Relaxed crystal structures

NiGa (Pm-3m), relaxed in r2SCAN:
{"group": "Pm-3m", "cell": {"a": 2.878}, "sites": [["Ni", "1a", 0, 0, 0], ["Ga", "1b", 0.5, 0.5, 0.5]]}

NiGa (P6/mmm), relaxed in r2SCAN:
{"group": "P6/mmm", "cell": {"a": 4.91, "c": 3.987}, "sites": [["Ni", "3f", 0.5, 0, 0], ["Ga", "1a", 0, 0, 0], ["Ga", "2d", "1/3", "2/3", 0.5]]}

TiGa (P4/mmm), relaxed in r2SCAN:
{"group": "P4/mmm", "cell": {"a": 2.795, "c": 3.95}, "sites": [["Ti", "1a", 0, 0, 0], ["Ga", "1d", 0.5, 0.5, 0.5]]}

BaGa (Pm-3m), relaxed in r2SCAN:
{"group": "Pm-3m", "cell": {"a": 4.11}, "sites": [["Ba", "1a", 0, 0, 0], ["Ga", "1b", 0.5, 0.5, 0.5]]}

ThGa (Cmcm), relaxed in r2SCAN:
{"group": "Cmcm", "cell": {"a": 4.418, "b": 11.334, "c": 4.125}, "sites": [["Th", "4c", 0, 0.1436, 0.25], ["Ga", "4c", 0, 0.4284, 0.25]]}

SrGa (Pm-3m), relaxed in r2SCAN:
{"group": "Pm-3m", "cell": {"a": 3.895}, "sites": [["Sr", "1a", 0, 0, 0], ["Ga", "1b", 0.5, 0.5, 0.5]]}
